Relaxed structures: CuAl2AsSe2

In CuAl2AsSe2, every As atom was replaced by Sb or Bi. Each began in the structure of CuAl2AsSe2, and the atoms and the lattice relaxed within its symmetry.

CuAl2BiSe2 (I-4m2), relaxed in PBEsol (VASP):
{"group": "I-4m2", "cell": {"a": 4.138, "c": 17.225}, "sites": [["Al", "4e", 0, 0, 0.3476], ["Bi", "2c", 0, 0.5, 0.25], ["Cu", "2a", 0, 0, 0], ["Se", "4f", 0, 0.5, 0.5726]]}

CuAl2SbSe2 (I-4m2), held on the lattice of CuAl2AsSe2, relaxed in r2SCAN (VASP):
{"group": "I-4m2", "cell": {"a": 3.955, "c": 16.897}, "sites": [["Al", "4e", 0, 0, 0.3446], ["Cu", "2a", 0, 0, 0], ["Sb", "2c", 0, 0.5, 0.25], ["Se", "4f", 0, 0.5, 0.5758]]}

CuAl2SbSe2 (I-4m2), held on the lattice of CuAl2AsSe2, relaxed in PBEsol (VASP):
{"group": "I-4m2", "cell": {"a": 3.953, "c": 16.797}, "sites": [["Al", "4e", 0, 0, 0.345], ["Cu", "2a", 0, 0, 0], ["Sb", "2c", 0, 0.5, 0.25], ["Se", "4f", 0, 0.5, 0.5743]]}
